Relaxed point defects in CdHgTe2 (I-42d)

Each is one defect in a periodic cell, named by the atoms that it adds and removes. Nearby atoms may have rearranged, and its site needn't be the most stable one. Unless it was free, the lattice is the bulk crystal's, which may come from another functional.

One Te vacancy (Cd12Hg12Te23, charge +2), relaxed in r2SCAN+rVV10:
47
Lattice="3.2587 -9.7762 -6.5282 3.2587 9.7762 -6.5282 9.7762 -3.2587 6.5282" pbc="T T T"
Cd 6.535 -3.282 -9.898
Cd 6.161 3.645 -9.399
Hg 10.138 -0.413 -9.335
Te 4.846 -4.851 -8.233
Te 4.872 1.556 -8.162
Te 8.063 -1.704 -8.11
Hg 6.903 -6.106 -6.913
Cd 3.295 -3.201 -6.553
Cd 9.75 -3.314 -6.491
Hg 6.576 0.073 -6.459
Cd 9.764 3.238 -6.513
Hg 12.994 -0.025 -6.448
Hg 6.473 6.46 -6.441
Te 14.652 -4.855 -4.869
Te 4.881 -1.583 -4.929
Te 11.347 -1.634 -4.897
Te 8.187 1.645 -4.858
Te 4.874 4.8 -4.896
Te 8.141 -4.891 -4.788
Cd 9.854 -6.574 -3.308
Hg 12.933 -3.248 -3.266
Hg 6.483 -3.132 -3.273
Cd 3.236 0.029 -3.32
Cd 9.788 0.005 -3.23
Hg 6.565 3.267 -3.221
Te 11.343 -11.348 -1.689
Te 1.704 -1.683 -1.68
Te 4.904 1.582 -1.658
Te 8.193 -8.104 -1.604
Te 11.382 -4.907 -1.635
Te 4.955 -4.829 -1.596
Te 8.154 -1.621 -1.623
Te 11.426 1.64 -1.642
Te 8.158 4.922 -1.626
Cd 12.664 6.137 -0.452
Hg 9.745 -3.284 -0.004
Cd 6.57 0.03 0
Cd 13.014 -0.031 -0.043
Hg 9.799 3.283 -0.017
Te 11.432 -8.129 1.555
Te 8.133 -4.901 1.623
Te 11.4 -1.655 1.576
Te 4.875 -1.604 1.568
Te 8.203 1.621 1.604
Hg 9.769 -6.532 3.22
Cd 6.492 -3.254 3.191
Hg 9.811 -0.057 3.212

One Te vacancy (Cd12Hg12Te23, charge -2), relaxed in r2SCAN+rVV10:
47
Lattice="3.2587 -9.7762 -6.5282 3.2587 9.7762 -6.5282 9.7762 -3.2587 6.5282" pbc="T T T"
Cd 6.61 -3.235 -9.68
Cd 6.579 3.271 -9.607
Te 8.377 -1.522 -8.316
Te 4.91 1.569 -8.092
Te 5.12 -4.985 -8.033
Cd 3.386 -3.317 -6.609
Hg 6.655 -0.212 -6.563
Cd 9.62 -3.346 -6.523
Cd 3.293 3.26 -6.492
Hg 5.32 -7.846 -6.435
Te 7.978 -5.149 -5.106
Te 14.832 -4.809 -4.91
Te 4.939 -1.684 -4.867
Te 11.374 -1.678 -4.95
Te 8.168 1.635 -4.94
Te 4.936 4.91 -4.886
Hg 6.726 -3.4 -3.354
Hg 5.384 -8.412 -3.341
Cd 9.729 -6.469 -3.335
Hg 13.053 -3.238 -3.294
Cd 9.788 -0.003 -3.304
Cd 3.431 0.065 -3.235
Hg 6.512 3.197 -3.192
Te 8.122 -8.225 -1.782
Te 11.419 -11.368 -1.719
Te 11.459 -4.934 -1.659
Te 1.773 -1.707 -1.691
Te 8.183 4.949 -1.666
Te 8.197 -1.658 -1.632
Te 11.442 1.616 -1.64
Te 4.974 -4.81 -1.543
Te 4.848 1.728 -1.474
Hg 9.729 -9.74 -0.056
Cd 6.66 -6.57 -0.053
Hg 9.881 -3.255 0.032
Cd 6.479 -0.062 -0.027
Hg 9.839 3.367 -0.002
Hg 3.452 -3.13 0.204
Te 11.547 -8.268 1.603
Te 8.183 1.669 1.562
Te 8.205 -4.899 1.659
Te 11.45 -1.605 1.707
Te 4.778 -1.331 1.828
Cd 6.469 -3.16 3.128
Hg 9.882 -6.601 3.243
Hg 9.853 0.236 3.333
Cd 9.828 -3.288 6.296

One Te vacancy (Cd12Hg12Te23, charge -1, atomic moments summing to 0.6 μB), relaxed in r2SCAN+rVV10:
47
Lattice="3.2587 -9.7762 -6.5282 3.2587 9.7762 -6.5282 9.7762 -3.2587 6.5282" pbc="T T T"
Cd 6.589 -3.247 -9.674
Cd 6.586 3.256 -9.634
Te 8.34 -1.476 -8.345
Te 4.93 1.563 -8.12
Te 5.115 -5.023 -7.997
Cd 3.357 -3.331 -6.617
Hg 12.968 -0.01 -6.573
Cd 9.641 -3.302 -6.547
Hg 6.645 -0.196 -6.536
Cd 3.302 3.261 -6.519
Hg 5.514 -7.787 -6.324
Te 7.977 -5.112 -5.149
Te 14.823 -4.811 -4.905
Te 4.926 -1.701 -4.886
Te 11.356 -1.668 -4.931
Te 8.128 1.64 -4.896
Te 4.917 4.917 -4.889
Hg 5.53 -8.517 -3.421
Cd 9.713 -6.433 -3.371
Hg 6.735 -3.383 -3.367
Hg 13.047 -3.256 -3.286
Cd 3.409 0.039 -3.273
Cd 9.776 0.008 -3.28
Hg 6.476 3.252 -3.179
Te 8.101 -8.188 -1.785
Te 11.451 -11.34 -1.713
Te 11.438 -4.936 -1.661
Te 1.775 -1.691 -1.665
Te 8.179 4.952 -1.658
Te 4.985 -4.839 -1.584
Te 8.177 -1.657 -1.627
Te 11.437 1.628 -1.635
Te 4.824 1.679 -1.474
Cd 6.622 -6.573 -0.008
Hg 9.868 -3.248 0.031
Cd 6.479 -0.082 0.011
Hg 9.836 3.362 0.005
Hg 3.459 -3.161 0.191
Te 11.52 -8.272 1.597
Te 8.17 1.674 1.568
Te 8.204 -4.899 1.658
Te 11.454 -1.601 1.683
Te 4.771 -1.368 1.837
Hg 9.878 -6.594 3.25
Cd 6.492 -3.171 3.151
Hg 9.877 0.253 3.296
Cd 9.829 -3.276 6.31

One Hg vacancy (Cd12Hg11Te24, charge -2), relaxed in r2SCAN+rVV10:
47
Lattice="3.2587 -9.7762 -6.5282 3.2587 9.7762 -6.5282 9.7762 -3.2587 6.5282" pbc="T T T"
Cd 6.528 0.002 -13.041
Cd 6.64 -3.2 -9.732
Hg 9.669 -0.156 -9.675
Cd 6.422 3.178 -9.729
Te 4.889 -4.844 -8.152
Te 7.957 -1.483 -7.962
Te 5.084 1.472 -7.96
Cd 9.696 -3.211 -6.643
Cd 3.334 3.195 -6.639
Hg 6.527 -6.499 -6.507
Hg 12.979 0.038 -6.5
Hg 6.521 6.459 -6.506
Cd 3.332 -3.161 -6.429
Cd 9.699 3.162 -6.442
Te 5.072 -1.428 -5.1
Te 7.964 1.419 -5.122
Te 4.897 -8.153 -4.866
Te 8.149 -4.847 -4.884
Te 11.377 -1.662 -4.904
Te 4.868 4.848 -4.873
Te 14.684 -4.868 -4.843
Cd 3.342 -0.106 -3.362
Cd 9.694 0.084 -3.386
Hg 6.669 3.133 -3.371
Cd 9.779 -6.503 -3.28
Hg 6.331 -3.165 -3.342
Hg 13.03 3.247 -3.232
Hg 13.12 -3.072 -3.147
Te 8.116 -8.137 -1.667
Te 11.44 -4.893 -1.651
Te 8.14 -1.635 -1.684
Te 4.871 1.635 -1.675
Te 11.39 -11.408 -1.622
Te 4.898 -4.929 -1.647
Te 1.653 -1.621 -1.636
Te 11.377 1.594 -1.644
Te 8.131 4.876 -1.648
Cd 6.512 0.004 -0.057
Hg 9.798 -3.235 -0.024
Hg 9.813 3.305 0.029
Te 11.433 -8.141 1.633
Te 8.142 -4.909 1.606
Te 4.886 -1.616 1.625
Te 11.439 -1.625 1.629
Te 8.146 1.619 1.618
Cd 6.519 -3.274 3.241
Hg 9.802 0.002 3.295

One Hg vacancy (Cd12Hg11Te24, charge -1, atomic moments summing to 0.6 μB), relaxed in r2SCAN+rVV10:
47
Lattice="3.2587 -9.7762 -6.5282 3.2587 9.7762 -6.5282 9.7762 -3.2587 6.5282" pbc="T T T"
Cd 6.586 -3.209 -9.733
Hg 9.691 -0.111 -9.693
Cd 6.457 3.185 -9.747
Te 4.879 -4.856 -8.149
Te 7.992 -1.505 -7.997
Te 5.071 1.491 -7.979
Cd 9.714 -3.228 -6.568
Cd 3.311 3.211 -6.589
Hg 6.536 -6.491 -6.505
Hg 6.524 6.469 -6.52
Cd 3.332 -3.162 -6.417
Cd 9.706 3.165 -6.438
Te 5.091 -1.421 -5.133
Te 7.951 1.422 -5.136
Te 4.902 -8.157 -4.881
Te 14.67 -4.868 -4.862
Te 8.131 -4.848 -4.866
Te 11.392 -1.637 -4.893
Te 4.883 4.858 -4.864
Cd 3.353 -0.105 -3.375
Cd 9.681 0.09 -3.376
Cd 9.784 -6.507 -3.279
Hg 6.309 -3.14 -3.33
Hg 6.661 3.125 -3.344
Hg 13.039 3.254 -3.244
Hg 13.107 -3.101 -3.138
Te 8.122 -8.135 -1.655
Te 8.131 -1.63 -1.688
Te 4.867 1.629 -1.678
Te 11.385 1.597 -1.651
Te 11.392 -11.418 -1.622
Te 4.903 -4.928 -1.641
Te 11.44 -4.9 -1.65
Te 1.664 -1.626 -1.65
Te 8.122 4.879 -1.644
Cd 6.505 -0.002 -0.052
Hg 9.747 -9.735 0.012
Hg 9.789 -3.241 -0.036
Cd 0.021 -0.007 0
Hg 9.803 3.284 0.036
Te 11.437 -8.148 1.64
Te 8.142 -4.909 1.607
Te 4.878 -1.622 1.633
Te 11.425 -1.637 1.625
Te 8.138 1.613 1.614
Cd 6.523 -3.274 3.239
Hg 9.793 -0.002 3.297

One Cd vacancy (Cd11Hg12Te24, charge -2), relaxed in r2SCAN+rVV10:
47
Lattice="3.2587 -9.7762 -6.5282 3.2587 9.7762 -6.5282 9.7762 -3.2587 6.5282" pbc="T T T"
Cd 6.426 -3.205 -9.884
Te 4.899 -4.904 -8.195
Te 8.15 -1.646 -8.203
Te 4.876 1.641 -8.196
Cd 9.792 -3.253 -6.557
Hg 6.524 0.01 -6.568
Hg 6.382 -6.598 -6.375
Te 4.662 -8.371 -5.11
Te 14.895 -4.677 -5.077
Te 8.141 -4.9 -4.92
Te 4.873 -1.631 -4.906
Te 11.427 -1.65 -4.894
Te 8.144 1.633 -4.889
Te 4.898 4.913 -4.915
Hg 6.413 -9.632 -3.359
Cd 3.35 -6.607 -3.379
Cd 9.782 -6.532 -3.28
Hg 13.136 -3.406 -3.342
Cd 9.81 -0.003 -3.279
Hg 6.504 -3.27 -3.242
Cd 3.194 -0.094 -3.212
Hg 6.491 3.286 -3.219
Te 8.146 -8.171 -1.638
Te 4.861 -4.924 -1.64
Te 11.405 -4.887 -1.634
Te 8.153 -1.621 -1.628
Te 4.841 1.633 -1.627
Te 11.398 1.653 -1.63
Te 8.192 4.882 -1.625
Te 1.461 -1.424 -1.454
Te 11.592 -11.632 -1.442
Hg 9.868 -9.894 -0.125
Hg 3.189 -3.141 -0.121
Cd 13.035 -6.563 -0.019
Cd 6.541 -6.51 0.006
Cd 6.482 0.009 -0.005
Cd 13.03 0.009 -0.01
Hg 9.78 -3.251 0.071
Hg 9.902 3.37 0.167
Te 11.392 -8.182 1.624
Te 4.883 -1.634 1.65
Te 8.167 1.626 1.617
Te 8.155 -4.912 1.687
Te 11.417 -1.605 1.671
Cd 6.587 -3.158 3.319
Hg 9.95 -6.463 3.385
Hg 9.618 -0.082 3.393

One Cd vacancy (Cd11Hg12Te24, charge -1, atomic moments summing to 0.6 μB), relaxed in r2SCAN+rVV10:
47
Lattice="3.2587 -9.7762 -6.5282 3.2587 9.7762 -6.5282 9.7762 -3.2587 6.5282" pbc="T T T"
Cd 6.413 -3.184 -9.881
Te 4.9 -4.897 -8.187
Te 8.144 -1.641 -8.205
Te 4.874 1.63 -8.199
Cd 9.783 -3.264 -6.568
Hg 6.524 0.009 -6.56
Cd 9.789 3.252 -6.52
Hg 6.386 -6.589 -6.379
Te 4.659 -8.364 -5.124
Te 14.908 -4.664 -5.108
Te 8.137 -4.902 -4.914
Te 11.424 -1.671 -4.896
Te 4.865 -1.632 -4.901
Te 8.14 1.63 -4.891
Te 4.88 4.906 -4.903
Cd 3.345 -6.616 -3.354
Hg 6.394 -9.628 -3.344
Cd 9.79 -6.533 -3.292
Hg 13.146 -3.418 -3.337
Hg 6.511 -3.262 -3.251
Cd 9.809 -0.007 -3.285
Cd 3.211 -0.049 -3.232
Hg 6.505 3.286 -3.214
Te 8.149 -8.175 -1.646
Te 4.859 -4.91 -1.64
Te 11.406 -4.892 -1.642
Te 8.155 -1.622 -1.633
Te 4.841 1.645 -1.624
Te 11.388 1.646 -1.628
Te 8.196 4.873 -1.622
Te 11.573 -11.603 -1.468
Te 1.507 -1.474 -1.488
Hg 9.837 -9.878 -0.065
Cd 13.031 -6.555 -0.023
Hg 3.22 -3.177 -0.024
Hg 9.793 -3.243 0.049
Cd 6.492 0.016 -0.025
Cd 13.033 0.008 -0.016
Hg 9.903 3.372 0.187
Te 11.395 -8.179 1.638
Te 8.171 1.619 1.616
Te 8.159 -4.914 1.656
Te 4.895 -1.609 1.662
Te 11.412 -1.598 1.663
Cd 6.584 -3.197 3.311
Hg 9.887 -6.475 3.387
Hg 9.647 -0.063 3.383

One interstitial Te atom (Cd12Hg12Te25, charge -2), relaxed in r2SCAN+rVV10:
49
Lattice="3.2587 -9.7762 -6.5282 3.2587 9.7762 -6.5282 9.7762 -3.2587 6.5282" pbc="T T T"
Cd 6.478 -3.115 -9.852
Cd 6.592 3.168 -9.718
Te 8.181 -1.565 -8.174
Te 5.392 -5.177 -8.034
Te 4.803 1.833 -8.001
Cd 3.667 -3.592 -6.623
Hg 6.533 0.109 -6.615
Hg 6.414 6.303 -6.582
Cd 9.836 -3.149 -6.549
Hg 13.13 -0.057 -6.357
Cd 9.756 3.279 -6.434
Hg 7.155 -6.463 -6.322
Te 9.94 -8.074 -5.181
Te 15.048 -4.536 -5.249
Te 4.896 -1.604 -5.013
Te 4.794 4.822 -4.877
Te 5.245 -7.973 -4.776
Te 11.497 -1.69 -4.801
Te 8.167 1.604 -4.847
Te 8.355 -4.594 -4.641
Cd 3.081 -0.031 -3.562
Hg 13.56 -3.191 -3.402
Hg 6.72 -9.836 -3.276
Hg 13.057 3.119 -3.308
Hg 6.413 3.17 -3.261
Hg 6.517 -2.967 -3.212
Cd 9.844 -0.018 -3.236
Cd 9.696 -6.405 -2.937
Te 11.916 -5.148 -1.846
Te 4.771 1.407 -1.829
Te 4.989 -4.876 -1.663
Te 1.709 -1.675 -1.714
Te 11.293 1.763 -1.655
Te 8.075 4.922 -1.718
Te 11.479 -11.374 -1.632
Te 8.415 -1.762 -1.519
Te 8.167 -8.191 -1.424
Cd 6.252 -0.497 -0.351
Hg 10.418 -3.636 -0.119
Cd 0.527 0.354 -0.115
Cd 12.623 0.121 0.193
Hg 9.087 3.209 0.175
Te 8.325 -4.914 1.523
Te 11.615 -8.174 1.634
Te 4.856 -1.928 1.654
Te 11.06 -1.643 1.684
Te 10.462 2.123 2.23
Hg 8.525 0.342 2.988
Cd 6.718 -3.371 3.262

One interstitial Te atom (Cd12Hg12Te25, charge -1, atomic moments summing to 0.6 μB), loosely relaxed in r2SCAN+rVV10:
49
Lattice="3.2587 -9.7762 -6.5282 3.2587 9.7762 -6.5282 9.7762 -3.2587 6.5282" pbc="T T T"
Cd 6.677 -2.927 -10.294
Hg 9.826 -0.057 -9.675
Te 8.153 -1.689 -8.209
Te 4.905 1.636 -8.149
Te 5.596 -4.452 -7.339
Cd 9.812 -3.355 -6.626
Hg 6.533 -0.048 -6.563
Cd 9.764 3.232 -6.552
Hg 6.525 6.394 -6.593
Hg 13.016 -0.063 -6.508
Hg 6.776 -6.734 -6.293
Cd 3.304 -3.291 -6.267
Te 14.785 -4.39 -5.202
Te 4.908 4.801 -4.958
Te 11.354 -1.676 -4.924
Te 8.128 1.627 -4.93
Te 4.96 -8.206 -4.83
Te 8.325 -4.866 -4.773
Te 4.863 -1.46 -4.779
Hg 6.544 -3.208 -3.353
Te 13.993 -7.531 -3.304
Cd 3.279 -6.554 -3.295
Cd 9.893 -6.62 -3.254
Hg 13.074 -3.231 -3.274
Cd 9.772 0.015 -3.316
Cd 3.076 0.119 -3.34
Hg 12.932 3.251 -3.268
Cd 9.728 6.438 -3.3
Hg 6.607 3.331 -3.194
Te 11.362 -11.368 -1.763
Te 4.812 1.639 -1.785
Te 11.596 -5.046 -1.665
Te 4.947 -4.911 -1.726
Te 1.663 -1.686 -1.715
Te 8.195 -1.673 -1.68
Te 8.19 -8.145 -1.612
Te 11.36 1.622 -1.639
Te 8.294 4.784 -1.55
Cd 6.209 -0.274 -0.297
Cd 0.246 0.261 -0.298
Hg 9.846 -3.474 -0.231
Cd 12.975 -0.019 -0.042
Hg 9.944 3.114 0.406
Te 7.642 1.53 1.245
Te 11.268 -1.688 1.44
Te 8.137 -4.887 1.559
Te 4.8 -1.734 1.618
Te 11.353 -8.208 1.675
Hg 9.351 -0.125 2.816

One interstitial Hg atom (Cd12Hg13Te24, charge +2), loosely relaxed in r2SCAN+rVV10:
49
Lattice="3.2587 -9.7762 -6.5282 3.2587 9.7762 -6.5282 9.7762 -3.2587 6.5282" pbc="T T T"
Cd 6.556 -3.276 -9.794
Hg 9.739 -0.022 -9.798
Cd 6.555 3.251 -9.748
Te 8.146 -1.639 -8.16
Te 4.906 1.624 -8.159
Te 4.919 -4.85 -8.136
Cd 9.795 -3.23 -6.558
Cd 9.797 3.197 -6.566
Hg 6.473 -6.536 -6.495
Hg 6.577 0.033 -6.549
Hg 13.012 0.002 -6.512
Cd 3.332 3.248 -6.537
Hg 6.531 6.529 -6.467
Te 8.184 -4.898 -4.952
Te 4.878 -1.589 -4.952
Te 4.87 -8.149 -4.879
Te 14.715 -4.879 -4.857
Te 11.42 -1.656 -4.903
Te 8.154 1.644 -4.899
Te 4.891 4.884 -4.897
Hg 6.301 -3.472 -3.485
Cd 9.784 -0.015 -3.361
Hg 13.077 -3.226 -3.275
Hg 6.503 3.245 -3.287
Cd 9.747 6.528 -3.261
Cd 9.681 -6.42 -3.148
Cd 3.355 -0.117 -3.141
Te 8.144 -8.195 -1.653
Te 8.07 -1.705 -1.7
Te 11.468 1.694 -1.689
Te 8.109 4.891 -1.671
Te 11.362 -11.426 -1.619
Te 4.886 -4.895 -1.575
Te 11.461 -4.883 -1.647
Te 1.614 -1.624 -1.559
Te 4.873 1.667 -1.632
Hg 9.778 -0.002 -0.091
Cd 13.005 -12.99 0.015
Cd 13.022 -6.535 0.01
Hg 9.78 -3.389 0.014
Cd 6.438 0.014 -0.018
Hg 9.783 3.451 0.01
Te 11.443 -8.209 1.627
Te 8.075 -4.903 1.634
Te 4.896 -1.616 1.643
Te 11.437 -1.667 1.695
Te 8.125 1.67 1.667
Hg 10.008 -6.315 3.04
Hg 9.77 0.015 3.445

One interstitial Hg atom (Cd12Hg13Te24, charge +1, atomic moments summing to 0.6 μB), relaxed in r2SCAN+rVV10:
49
Lattice="3.2587 -9.7762 -6.5282 3.2587 9.7762 -6.5282 9.7762 -3.2587 6.5282" pbc="T T T"
Cd 6.546 -3.274 -9.794
Hg 9.752 -0.016 -9.79
Cd 6.515 3.239 -9.779
Te 4.914 -4.879 -8.159
Te 8.144 -1.638 -8.157
Te 4.887 1.625 -8.148
Hg 6.494 -6.54 -6.51
Cd 9.791 -3.241 -6.546
Hg 6.56 0.028 -6.53
Hg 13.027 0.011 -6.504
Cd 9.775 3.227 -6.547
Cd 3.272 3.259 -6.541
Hg 6.525 6.52 -6.474
Te 4.88 -1.619 -4.956
Te 4.873 -8.153 -4.886
Te 8.166 -4.901 -4.946
Te 14.706 -4.883 -4.875
Te 11.415 -1.644 -4.897
Te 8.158 1.637 -4.884
Te 4.878 4.872 -4.897
Hg 6.345 -3.432 -3.417
Hg 13.067 -3.241 -3.271
Cd 9.787 -0.012 -3.307
Hg 6.506 3.251 -3.273
Cd 9.761 6.521 -3.263
Cd 9.677 -6.425 -3.153
Cd 3.382 -0.1 -3.158
Te 8.028 -1.738 -1.758
Te 11.518 1.747 -1.753
Te 8.126 4.891 -1.653
Te 11.376 -11.418 -1.624
Te 8.127 -8.18 -1.624
Te 4.848 -4.923 -1.595
Te 11.432 -4.859 -1.639
Te 1.649 -1.614 -1.572
Te 4.916 1.644 -1.609
Hg 9.784 0.004 -0.076
Cd 13.02 -13.006 0
Cd 13.032 -6.522 -0.036
Hg 9.762 -3.305 -0.001
Cd 6.505 -0.01 -0.005
Hg 9.793 3.37 0.003
Te 11.453 -8.169 1.603
Te 8.096 -4.875 1.611
Te 4.901 -1.62 1.642
Te 11.487 -1.715 1.73
Te 8.075 1.718 1.712
Hg 9.945 -6.357 3.11
Hg 9.768 0.004 3.359

One interstitial Cd atom (Cd13Hg12Te24, charge +2), relaxed in r2SCAN+rVV10:
49
Lattice="3.2587 -9.7762 -6.5282 3.2587 9.7762 -6.5282 9.7762 -3.2587 6.5282" pbc="T T T"
Cd 6.523 -3.274 -9.716
Hg 9.773 0 -9.73
Te 4.864 -4.904 -8.164
Te 4.932 1.626 -8.152
Te 8.135 -1.625 -8.144
Cd 3.279 -9.695 -6.549
Cd 3.265 -3.273 -6.532
Cd 9.717 -3.285 -6.534
Hg 6.462 -0.075 -6.486
Hg 6.468 -6.43 -6.448
Te 11.405 -1.644 -4.974
Te 8.116 1.633 -4.954
Te 4.914 -8.173 -4.882
Te 8.148 -4.875 -4.863
Te 4.894 -1.713 -4.863
Te 4.913 4.823 -4.864
Te 14.636 -4.83 -4.85
Cd 9.656 -0.123 -3.424
Cd 3.339 0.061 -3.403
Cd 9.756 -6.563 -3.316
Cd 3.279 -6.547 -3.305
Hg 13.003 3.204 -3.348
Hg 6.552 -3.27 -3.168
Hg 12.757 -3.026 -2.988
Hg 6.665 2.973 -2.997
Te 1.663 -1.634 -1.661
Te 11.31 1.571 -1.655
Te 8.117 4.927 -1.658
Te 11.358 -11.435 -1.626
Te 8.153 -8.146 -1.629
Te 11.359 -4.968 -1.621
Te 4.88 -4.932 -1.648
Te 8.169 -1.627 -1.591
Te 4.78 1.59 -1.55
Hg 9.802 -9.725 -0.006
Cd 6.529 -6.522 -0.027
Hg 3.405 -3.272 0.037
Hg 9.783 -3.305 0.021
Cd 13.011 -0.1 -0.01
Cd 6.501 -0.016 -0.006
Cd 12.993 3.238 0.034
Hg 9.612 3.322 0.072
Te 11.433 -8.168 1.635
Te 8.123 -4.912 1.627
Te 11.357 -1.636 1.643
Te 8.137 1.571 1.646
Te 4.894 -1.606 1.673
Cd 6.525 -3.271 3.225
Hg 9.742 -0.034 3.335

Te in place of one Hg atom (Cd12Hg11Te25, charge +2), relaxed in r2SCAN+rVV10:
48
Lattice="3.2587 -9.7762 -6.5282 3.2587 9.7762 -6.5282 9.7762 -3.2587 6.5282" pbc="T T T"
Cd 6.505 -3.261 -9.832
Te 8.316 -1.68 -8.259
Te 4.914 -4.868 -8.169
Te 4.762 1.728 -8.234
Te 6.516 -0.017 -6.557
Hg 6.48 -6.494 -6.501
Cd 9.849 -3.326 -6.485
Te 4.855 -8.173 -4.932
Te 8.165 -4.911 -4.902
Te 14.68 -4.898 -4.939
Te 11.438 -1.618 -4.929
Te 4.867 4.901 -4.944
Te 4.893 -1.701 -4.784
Te 8.129 1.686 -4.813
Hg 6.646 -9.61 -3.354
Cd 3.285 -6.503 -3.339
Cd 9.812 -6.509 -3.265
Hg 12.976 -3.367 -3.332
Cd 9.791 -0.094 -3.27
Cd 3.239 0.078 -3.254
Hg 13.017 3.257 -3.261
Hg 6.66 -3.387 -3.111
Hg 6.323 3.377 -3.12
Te 1.647 -1.648 -1.689
Te 11.359 1.63 -1.686
Te 8.175 4.864 -1.653
Te 11.418 -11.433 -1.65
Te 8.21 -8.139 -1.599
Te 4.838 -4.903 -1.629
Te 11.388 -4.872 -1.602
Te 8.157 -1.619 -1.583
Te 4.864 1.603 -1.57
Cd 6.513 -6.523 -0.085
Cd 13.037 -6.523 -0.059
Hg 9.87 -9.785 0.004
Hg 3.253 -3.205 0.006
Cd 6.515 -0.01 0.039
Cd 12.909 0.06 0.045
Hg 9.758 3.219 0.024
Hg 9.733 -3.29 0.071
Te 11.425 -8.108 1.626
Te 8.091 -4.944 1.63
Te 4.891 -1.65 1.643
Te 11.366 -1.632 1.643
Te 8.141 1.616 1.65
Cd 6.531 -3.266 3.251
Hg 9.766 0.02 3.303
Cd 9.791 -3.3 6.462

Te in place of one Hg atom (Cd12Hg11Te25, charge +1, atomic moments summing to 0.6 μB), relaxed in r2SCAN+rVV10:
48
Lattice="3.2587 -9.7762 -6.5282 3.2587 9.7762 -6.5282 9.7762 -3.2587 6.5282" pbc="T T T"
Cd 6.539 -3.288 -9.853
Te 8.365 -1.749 -8.302
Te 4.747 1.831 -8.282
Te 4.912 -4.842 -8.15
Te 6.136 -0.407 -6.914
Hg 6.492 -6.499 -6.512
Cd 9.826 -3.349 -6.461
Cd 9.739 3.222 -6.485
Hg 6.502 6.547 -6.512
Te 4.873 -8.169 -4.917
Te 8.15 -4.918 -4.869
Te 14.674 -4.873 -4.878
Te 11.37 -1.6 -4.927
Te 8.061 1.576 -4.94
Te 4.911 4.863 -4.91
Te 4.819 -1.784 -4.696
Cd 3.327 -6.444 -3.351
Hg 6.661 -9.632 -3.326
Cd 9.831 -6.51 -3.258
Hg 12.975 -3.243 -3.316
Cd 9.758 0.044 -3.307
Cd 3.263 0.092 -3.209
Hg 6.548 3.249 -3.242
Hg 13.03 3.28 -3.232
Hg 6.677 -3.351 -3.057
Te 11.423 -11.416 -1.636
Te 8.189 -8.093 -1.592
Te 4.876 -4.904 -1.593
Te 11.424 -4.861 -1.616
Te 1.647 -1.618 -1.644
Te 8.212 -1.576 -1.583
Te 4.912 1.662 -1.588
Te 11.378 1.651 -1.647
Te 8.174 4.89 -1.643
Hg 9.794 -9.801 -0.018
Cd 12.995 -6.543 -0.006
Hg 9.775 -3.278 0.048
Cd 6.525 0.009 0.019
Hg 9.78 3.279 0.023
Cd 13.027 6.488 -0.021
Cd 12.935 0.077 0.068
Te 11.368 -8.141 1.626
Te 8.128 -4.913 1.637
Te 4.91 -1.639 1.629
Te 8.164 1.629 1.641
Te 11.392 -1.628 1.66
Cd 6.542 -3.254 3.256
Hg 9.784 0.037 3.313

Te in place of one Cd atom (Cd11Hg12Te25, charge +2), relaxed in r2SCAN+rVV10:
48
Lattice="3.2587 -9.7762 -6.5282 3.2587 9.7762 -6.5282 9.7762 -3.2587 6.5282" pbc="T T T"
Cd 6.547 -3.264 -9.813
Cd 6.468 3.231 -9.839
Hg 9.801 -0.179 -9.679
Te 4.873 -4.86 -8.187
Te 8.081 -1.658 -8.105
Te 4.925 1.639 -8.121
Hg 6.603 -6.44 -6.658
Cd 9.752 3.25 -6.554
Cd 9.723 -3.317 -6.533
Cd 3.26 3.256 -6.526
Hg 6.503 0.01 -6.428
Hg 12.852 0.174 -6.379
Hg 6.639 6.372 -6.399
Te 4.981 -8.157 -4.891
Te 8.1 -4.896 -4.871
Te 4.861 -1.66 -4.889
Te 11.345 -1.661 -4.922
Te 8.163 1.646 -4.887
Te 4.875 4.854 -4.873
Te 14.54 -4.896 -4.819
Cd 9.78 -6.525 -3.329
Cd 9.773 0 -3.285
Cd 3.305 0.072 -3.332
Hg 12.99 3.275 -3.272
Hg 6.503 -3.223 -3.215
Hg 6.558 3.27 -3.234
Hg 12.932 -3.096 -3.116
Te 8.107 -8.118 -1.703
Te 4.878 -4.939 -1.693
Te 11.384 -4.921 -1.665
Te 1.805 -1.73 -1.672
Te 11.432 1.606 -1.651
Te 11.279 -11.246 -1.64
Te 8.165 -1.627 -1.64
Te 4.928 1.611 -1.645
Te 8.159 4.933 -1.642
Hg 9.746 3.213 -0.111
Cd 13.024 -6.499 -0.03
Hg 9.78 -3.277 -0.026
Cd 6.567 0.004 -0.022
Te 11.414 -8.114 1.629
Te 8.145 -4.898 1.601
Te 4.928 -1.611 1.61
Te 11.395 -1.641 1.6
Te 8.17 1.635 1.618
Cd 6.547 -3.27 3.221
Hg 9.828 0.016 3.224
Te 9.761 -3.292 6.48
